Relaxed structures: F-43m GaP(110) on Pmc21 AlGaN2(100) [wurtzite (11-20)]

4 cells of GaP(110) on 3 of AlGaN2(100), with [001] along [010]; the film is strained by +0.0% and −0.7% in the plane and +0.2% along its normal. The learned potential PET-MAD placed the film on the substrate, for up to three pairs of terminations. DFT then relaxed up to 6 Å on each side of the interface, with the rest of the substrate held and the rest of the film rigid, and the same atoms of each slab alone.

The interface (36 Al, 76 Ga, 72 N and 40 P atoms), relaxed in r2SCAN+rVV10:
224
Lattice="0 5.4351 0 -15.2632 0 0 0 0 50.4" pbc="T T F"
N -12.029 1.844 6.936
N -6.941 1.844 6.936
N -1.853 1.844 6.936
N -14.574 3.591 6.936
N -9.486 3.591 6.936
N -4.398 3.591 6.936
Al -10.269 1.993 7.148
Al -5.181 1.993 7.148
Al -0.094 1.993 7.148
Al -12.814 3.441 7.151
Al -7.726 3.441 7.151
Al -2.639 3.441 7.151
N -14.666 0.937 8.504
Ga -12.71 0.9 8.452
N -9.578 0.937 8.504
Ga -7.622 0.9 8.452
N -4.49 0.937 8.504
Ga -2.534 0.9 8.452
Ga -15.253 4.534 8.454
N -12.123 4.497 8.506
Ga -10.166 4.534 8.454
N -7.035 4.497 8.506
Ga -5.078 4.534 8.454
N -1.947 4.497 8.506
Al -15.261 1.819 10.095
N -12.069 1.841 10.07
Al -10.173 1.819 10.095
N -6.981 1.841 10.07
Al -5.085 1.819 10.095
N -1.893 1.841 10.07
N -14.613 3.593 10.07
Al -12.718 3.615 10.095
N -9.526 3.593 10.07
Al -7.63 3.615 10.095
N -4.438 3.593 10.07
Al -2.542 3.615 10.095
N -14.675 0.94 11.648
Ga -12.716 0.913 11.644
N -9.587 0.94 11.648
Ga -7.629 0.913 11.644
N -4.5 0.94 11.648
Ga -2.541 0.913 11.644
Ga -15.26 4.521 11.644
N -12.131 4.494 11.648
Ga -10.172 4.521 11.644
N -7.043 4.494 11.648
Ga -5.084 4.521 11.644
N -1.956 4.494 11.648
Al -10.176 1.816 13.213
Al -5.088 1.816 13.213
Al 0 1.816 13.213
N -12.064 1.854 13.213
N -6.976 1.854 13.213
N -1.889 1.854 13.213
N -14.608 3.581 13.213
Al -12.72 3.619 13.213
N -9.52 3.581 13.213
Al -7.632 3.619 13.213
N -4.433 3.581 13.213
Al -2.544 3.619 13.213
N -14.683 0.944 14.783
Ga -12.722 0.915 14.783
N -9.595 0.944 14.783
Ga -7.634 0.915 14.783
N -4.507 0.944 14.783
Ga -2.546 0.915 14.783
N -12.139 4.491 14.783
Ga -10.178 4.52 14.783
N -7.051 4.491 14.783
Ga -5.09 4.52 14.783
N -1.963 4.491 14.783
Ga -0.002 4.52 14.783
Al -10.176 1.816 16.354
Al -5.088 1.816 16.354
Al 0 1.816 16.354
N -12.064 1.854 16.354
N -6.976 1.854 16.354
N -1.889 1.854 16.354
N -14.608 3.581 16.354
Al -12.72 3.619 16.354
N -9.52 3.581 16.354
Al -7.632 3.619 16.354
N -4.433 3.581 16.354
Al -2.544 3.619 16.354
N -14.683 0.944 17.925
Ga -12.722 0.915 17.925
N -9.595 0.944 17.925
Ga -7.634 0.915 17.925
N -4.507 0.944 17.925
Ga -2.546 0.915 17.925
N -12.139 4.491 17.925
Ga -10.178 4.52 17.925
N -7.051 4.491 17.925
Ga -5.09 4.52 17.925
N -1.963 4.491 17.925
Ga -0.002 4.52 17.925
Al -15.257 1.82 19.491
Al -10.179 1.824 19.472
N -6.976 1.839 19.526
Al -5.098 1.816 19.508
N -1.895 1.841 19.495
N -12.075 1.856 19.487
N -14.613 3.585 19.481
Al -12.715 3.623 19.495
N -9.521 3.585 19.476
Al -7.641 3.614 19.519
N -4.437 3.588 19.509
Al -2.543 3.608 19.484
N -9.596 0.931 20.986
Ga -2.541 0.883 21.049
Ga -5.112 4.54 21.048
N -1.963 4.471 21.048
Ga -0.003 4.533 21.037
N -14.683 0.942 21.06
Ga -12.717 0.915 21.063
Ga -7.659 0.91 21.122
N -4.5 0.96 21.115
N -12.135 4.503 21.053
Ga -10.161 4.516 21.075
N -7.046 4.472 21.128
Al -15.246 1.842 22.606
Al -10.214 1.781 22.578
N -1.876 1.788 22.614
N -12.125 1.88 22.626
N -9.523 3.513 22.58
N -14.643 3.602 22.578
Al -12.752 3.648 22.62
Al -2.479 3.557 22.605
N -6.933 1.811 22.744
Al -5.072 1.88 22.668
Al -7.661 3.566 22.722
N -4.375 3.63 22.655
N -9.633 0.739 23.899
Ga -5.057 4.708 24.042
Ga -7.829 0.81 24.242
Ga -2.312 0.776 24.21
N -1.889 4.357 24.171
N -12.28 4.548 24.18
Ga -10.276 4.468 24.199
Ga -12.652 0.973 24.26
N -4.297 1.04 24.312
N -14.774 1.053 24.281
Ga -15.147 4.424 24.279
N -6.896 4.471 24.294
P -0.597 1.553 25.611
P -4.358 2.128 25.75
Ga -2.186 3.384 25.815
Ga -13.366 3.778 25.761
Ga -6.496 3.486 26.006
Ga -9.937 3.171 26.089
P -11.96 1.982 26.205
P -8.023 1.88 26.277
Ga -0.334 0.587 27.805
Ga -4.202 0.715 27.801
P -2.301 4.703 27.792
P -13.704 4.707 27.933
P -6.052 4.723 27.926
P -9.945 4.645 27.983
Ga -8.028 0.526 28.113
Ga -11.838 0.618 28.057
P -4.163 1.972 29.797
P -0.402 1.965 29.761
Ga -13.753 3.333 29.829
Ga -6.065 3.328 29.845
Ga -2.283 3.375 29.798
P -11.827 2.006 29.913
P -8 2.004 29.904
Ga -9.928 3.346 29.882
Ga -11.823 0.627 31.768
Ga -8.007 0.627 31.768
Ga -4.191 0.627 31.768
Ga -0.376 0.627 31.768
P -13.731 4.697 31.768
P -9.915 4.697 31.768
P -6.099 4.697 31.768
P -2.284 4.697 31.768
P -11.823 1.98 33.694
P -8.007 1.98 33.694
P -4.191 1.98 33.694
P -0.376 1.98 33.694
Ga -13.731 3.345 33.694
Ga -9.915 3.345 33.694
Ga -6.099 3.345 33.694
Ga -2.284 3.345 33.694
Ga -11.823 0.627 35.62
Ga -8.007 0.627 35.62
Ga -4.191 0.627 35.62
Ga -0.376 0.627 35.62
P -13.731 4.697 35.62
P -9.915 4.697 35.62
P -6.099 4.697 35.62
P -2.284 4.697 35.62
P -11.823 1.98 37.545
P -8.007 1.98 37.545
P -4.191 1.98 37.545
P -0.376 1.98 37.545
Ga -13.731 3.345 37.545
Ga -9.915 3.345 37.545
Ga -6.099 3.345 37.545
Ga -2.284 3.345 37.545
Ga -11.822 0.613 39.446
Ga -8.006 0.613 39.446
Ga -4.191 0.613 39.446
Ga -0.375 0.613 39.446
P -13.732 4.674 39.484
P -9.916 4.674 39.484
P -6.1 4.674 39.484
P -2.284 4.674 39.484
P -11.825 1.981 41.375
P -8.01 1.981 41.375
P -4.194 1.981 41.375
P -0.378 1.981 41.375
Ga -13.732 3.346 41.464
Ga -9.916 3.346 41.464
Ga -6.1 3.346 41.464
Ga -2.284 3.346 41.464
Ga -11.829 0.247 42.913
Ga -8.013 0.247 42.913
Ga -4.197 0.247 42.913
Ga -0.382 0.247 42.913
P -13.737 4.54 43.518
P -9.921 4.54 43.518
P -6.106 4.54 43.518
P -2.29 4.54 43.518

The strained slab of F-43m GaP(110) alone (40 Ga and 40 P atoms), relaxed in r2SCAN+rVV10:
80
Lattice="0 5.4351 0 -15.2632 0 0 0 0 32" pbc="T T F"
P -11.844 1.809 7.139
P -8.026 1.81 7.138
P -4.21 1.807 7.139
P -0.396 1.808 7.14
Ga -2.302 2.95 7.745
Ga -13.751 2.95 7.746
Ga -9.935 2.952 7.745
Ga -6.117 2.95 7.744
Ga -11.837 0.614 9.193
Ga -8.021 0.614 9.192
Ga -4.205 0.613 9.194
Ga -0.388 0.613 9.193
P -13.746 4.684 9.283
P -9.931 4.685 9.284
P -6.114 4.683 9.283
P -2.298 4.683 9.285
P -11.838 1.943 11.174
P -8.021 1.943 11.173
P -4.204 1.944 11.173
P -0.389 1.943 11.173
Ga -13.744 3.317 11.212
Ga -9.928 3.316 11.213
Ga -6.112 3.316 11.213
Ga -2.295 3.316 11.213
Ga -11.836 0.614 13.112
Ga -8.021 0.614 13.112
Ga -4.205 0.614 13.112
Ga -0.389 0.614 13.112
P -13.744 4.683 13.112
P -9.928 4.683 13.112
P -6.113 4.683 13.112
P -2.297 4.683 13.112
P -11.836 1.966 15.038
P -8.021 1.966 15.038
P -4.205 1.966 15.038
P -0.389 1.966 15.038
Ga -13.744 3.331 15.038
Ga -9.928 3.331 15.038
Ga -6.113 3.331 15.038
Ga -2.297 3.331 15.038
Ga -11.836 0.614 16.963
Ga -8.021 0.614 16.963
Ga -4.205 0.614 16.963
Ga -0.389 0.614 16.963
P -13.744 4.683 16.963
P -9.928 4.683 16.963
P -6.113 4.683 16.963
P -2.297 4.683 16.963
P -11.836 1.966 18.889
P -8.021 1.966 18.889
P -4.205 1.966 18.889
P -0.389 1.966 18.889
Ga -13.744 3.331 18.889
Ga -9.928 3.331 18.889
Ga -6.113 3.331 18.889
Ga -2.297 3.331 18.889
Ga -11.835 0.599 20.789
Ga -8.02 0.599 20.789
Ga -4.204 0.599 20.789
Ga -0.388 0.599 20.789
P -13.745 4.661 20.828
P -9.929 4.661 20.828
P -6.113 4.661 20.828
P -2.297 4.661 20.828
P -11.839 1.967 22.719
P -8.023 1.967 22.719
P -4.207 1.967 22.719
P -0.391 1.967 22.719
Ga -13.745 3.332 22.808
Ga -9.929 3.332 22.808
Ga -6.113 3.332 22.808
Ga -2.297 3.332 22.808
Ga -11.842 0.233 24.257
Ga -8.026 0.233 24.257
Ga -4.21 0.233 24.257
Ga -0.395 0.233 24.257
P -13.75 4.526 24.862
P -9.935 4.526 24.862
P -6.119 4.526 24.862
P -2.303 4.526 24.862

The interface (36 Al, 76 Ga, 72 N and 40 P atoms), relaxed in r2SCAN+rVV10:
224
Lattice="0 5.4351 0 -15.2632 0 0 0 0 50.4" pbc="T T F"
N -14.648 0.947 6.952
N -9.56 0.947 6.952
N -4.472 0.947 6.952
N -12.105 4.485 6.952
N -7.017 4.485 6.952
N -1.93 4.485 6.952
Ga -12.839 0.736 7.132
Ga -7.752 0.736 7.132
Ga -2.664 0.736 7.132
Ga -10.296 4.695 7.132
Ga -5.208 4.695 7.132
Ga -0.12 4.695 7.132
Al -15.259 1.836 8.46
N -12.06 1.845 8.485
Al -10.171 1.836 8.46
N -6.972 1.845 8.485
Al -5.084 1.836 8.46
N -1.884 1.845 8.485
N -14.607 3.588 8.486
Al -12.718 3.597 8.459
N -9.519 3.588 8.486
Al -7.631 3.597 8.459
N -4.431 3.588 8.486
Al -2.543 3.597 8.459
Ga -12.723 0.906 10.085
Ga -7.635 0.906 10.085
Ga -2.547 0.906 10.085
N -14.685 0.953 10.062
N -9.597 0.953 10.062
N -4.509 0.953 10.062
N -12.142 4.481 10.061
Ga -10.18 4.528 10.086
N -7.054 4.481 10.061
Ga -5.092 4.528 10.086
N -1.966 4.481 10.061
Ga -0.004 4.528 10.086
N -12.069 1.85 11.635
Al -10.177 1.818 11.637
N -6.981 1.85 11.635
Al -5.09 1.818 11.637
N -1.894 1.85 11.635
Al -0.002 1.818 11.637
N -14.614 3.585 11.635
Al -12.722 3.617 11.636
N -9.526 3.585 11.635
Al -7.634 3.617 11.636
N -4.438 3.585 11.635
Al -2.546 3.617 11.636
N -14.683 0.944 13.204
Ga -12.722 0.915 13.204
N -9.595 0.944 13.204
Ga -7.634 0.915 13.204
N -4.507 0.944 13.204
Ga -2.546 0.915 13.204
N -12.139 4.491 13.204
Ga -10.178 4.52 13.204
N -7.051 4.491 13.204
Ga -5.09 4.52 13.204
N -1.963 4.491 13.204
Ga -0.002 4.52 13.204
Al -10.176 1.816 14.775
Al -5.088 1.816 14.775
Al 0 1.816 14.775
N -12.064 1.854 14.775
N -6.976 1.854 14.775
N -1.889 1.854 14.775
N -14.608 3.581 14.775
Al -12.72 3.619 14.775
N -9.52 3.581 14.775
Al -7.632 3.619 14.775
N -4.433 3.581 14.775
Al -2.544 3.619 14.775
N -14.683 0.944 16.346
Ga -12.722 0.915 16.346
N -9.595 0.944 16.346
Ga -7.634 0.915 16.346
N -4.507 0.944 16.346
Ga -2.546 0.915 16.346
N -12.139 4.491 16.346
Ga -10.178 4.52 16.346
N -7.051 4.491 16.346
Ga -5.09 4.52 16.346
N -1.963 4.491 16.346
Ga -0.002 4.52 16.346
Al -10.176 1.816 17.917
Al -5.088 1.816 17.917
Al 0 1.816 17.917
N -12.064 1.854 17.917
N -6.976 1.854 17.917
N -1.889 1.854 17.917
N -14.608 3.581 17.917
Al -12.72 3.619 17.917
N -9.52 3.581 17.917
Al -7.632 3.619 17.917
N -4.433 3.581 17.917
Al -2.544 3.619 17.917
N -14.681 0.946 19.5
Ga -12.722 0.904 19.473
N -9.591 0.941 19.468
Ga -7.624 0.917 19.484
N -4.494 0.936 19.462
Ga -2.548 0.915 19.516
N -12.139 4.485 19.488
Ga -10.171 4.527 19.476
N -7.053 4.5 19.476
Ga -5.086 4.524 19.473
N -1.951 4.482 19.515
Ga -0.01 4.52 19.496
N -12.066 1.827 21.043
Al -10.173 1.827 21.017
Al -5.073 1.813 21.036
N -6.973 1.861 21.038
Al -12.707 3.592 21.046
N -9.523 3.586 21.046
Al -7.623 3.624 21.049
N -4.431 3.576 20.989
N -1.886 1.827 21.136
Al -0.007 1.828 21.058
N -14.602 3.6 21.112
Al -2.558 3.607 21.105
Ga -12.643 0.847 22.605
Ga -7.646 0.941 22.615
N -4.52 0.873 22.556
N -14.601 0.98 22.646
N -9.61 0.964 22.558
N -12.1 4.428 22.613
N -7.11 4.518 22.612
Ga -5.124 4.483 22.605
Ga -10.14 4.552 22.594
Ga -2.59 0.877 22.744
N -1.907 4.465 22.721
Ga -15.254 4.583 22.659
N -4.446 3.408 23.923
Al -5.217 1.808 24.105
Al -15.196 1.981 24.071
N -11.992 1.706 24.193
Al -10.065 1.774 24.193
N -7.125 1.896 24.184
Al -12.496 3.488 24.189
Al -2.695 3.495 24.205
Al -7.603 3.672 24.228
N -1.726 1.833 24.324
N -9.608 3.7 24.293
N -14.408 3.676 24.358
P -10.74 4.233 25.613
P -14.454 4.858 25.731
Ga -12.268 0.674 25.822
Ga -8.303 1.017 25.758
Ga -4.787 0.503 26.044
Ga -1.403 0.809 26.028
P -2.887 4.603 26.242
P -6.804 4.707 26.153
P -12.414 2 27.795
Ga -10.439 3.319 27.828
Ga -14.313 3.458 27.81
P -8.552 1.999 27.93
P -0.904 2.037 27.933
P -4.798 1.949 27.968
Ga -6.69 3.366 28.02
Ga -2.89 3.28 28.104
Ga -8.597 0.639 29.83
Ga -0.922 0.632 29.847
Ga -12.397 0.677 29.803
P -14.279 4.714 29.801
P -10.514 4.708 29.768
Ga -4.788 0.657 29.872
P -6.679 4.737 29.9
P -2.856 4.747 29.902
P -12.401 2.002 31.767
P -8.585 2.002 31.767
P -4.769 2.002 31.767
P -0.953 2.002 31.767
Ga -14.309 3.368 31.767
Ga -10.493 3.368 31.767
Ga -6.677 3.368 31.767
Ga -2.861 3.368 31.767
Ga -12.401 0.65 33.693
Ga -8.585 0.65 33.693
Ga -4.769 0.65 33.693
Ga -0.953 0.65 33.693
P -14.309 4.72 33.693
P -10.493 4.72 33.693
P -6.677 4.72 33.693
P -2.861 4.72 33.693
P -12.401 2.002 35.618
P -8.585 2.002 35.618
P -4.769 2.002 35.618
P -0.953 2.002 35.618
Ga -14.309 3.368 35.618
Ga -10.493 3.368 35.618
Ga -6.677 3.368 35.618
Ga -2.861 3.368 35.618
Ga -12.401 0.65 37.544
Ga -8.585 0.65 37.544
Ga -4.769 0.65 37.544
Ga -0.953 0.65 37.544
P -14.309 4.72 37.544
P -10.493 4.72 37.544
P -6.677 4.72 37.544
P -2.861 4.72 37.544
Ga -14.308 3.353 39.444
Ga -10.492 3.353 39.444
Ga -6.676 3.353 39.444
Ga -2.86 3.353 39.444
P -12.401 1.98 39.483
P -8.585 1.98 39.483
P -4.77 1.98 39.483
P -0.954 1.98 39.483
P -14.311 4.722 41.374
P -10.495 4.722 41.374
P -6.679 4.722 41.374
P -2.864 4.722 41.374
Ga -12.401 0.651 41.463
Ga -8.585 0.651 41.463
Ga -4.77 0.651 41.463
Ga -0.954 0.651 41.463
Ga -14.314 2.987 42.912
Ga -10.498 2.987 42.912
Ga -6.683 2.987 42.912
Ga -2.867 2.987 42.912
P -12.407 1.845 43.517
P -8.591 1.845 43.517
P -4.775 1.845 43.517
P -0.959 1.845 43.517
